Relaxed structures from a DFT study of a free-standing 1.19 nm diameter [111] nanowire of W (Im-3m); 19 atoms per repeat

They can include metastable forms, forms that only their symmetry keeps from distorting, and reference structures, such as a clean host or a free molecule. Many lattices were held, and may come from another functional.

A wire (19 W atoms), relaxed in PBEsol:
19
Lattice="2.7477 0 0 0 21.4 0 0 -10.7 18.5329" pbc="T F F"
W 0 5.35 4.885
W 1.771 2.875 4.979
W 0.977 7.825 4.979
W 0.893 4.064 7.04
W 1.854 6.636 7.04
W 0 1.556 7.076
W 0 9.144 7.076
W 0.977 0.399 9.266
W 1.854 2.779 9.266
W 0 5.35 9.267
W 0.893 7.921 9.266
W 1.771 10.301 9.266
W 0 1.556 11.457
W 0.893 4.064 11.493
W 1.854 6.636 11.493
W 0 9.144 11.457
W 1.771 2.875 13.554
W 0 5.35 13.648
W 0.977 7.825 13.554

A wire (19 W atoms), relaxed in r2SCAN:
19
Lattice="2.7477 0 0 0 21.4 0 0 -10.7 18.5329" pbc="T F F"
W 1.759 2.856 4.946
W 0 5.35 4.861
W 0.989 7.844 4.946
W 0.891 4.054 7.021
W 1.857 6.646 7.021
W 0 1.535 7.064
W 0 9.165 7.064
W 0.989 0.361 9.266
W 1.857 2.757 9.266
W 0 5.35 9.266
W 0.891 7.943 9.266
W 1.759 10.339 9.266
W 0 1.535 11.469
W 0.891 4.054 11.512
W 1.857 6.646 11.512
W 0 9.165 11.469
W 1.759 2.856 13.587
W 0.989 7.844 13.587
W 0 5.35 13.671
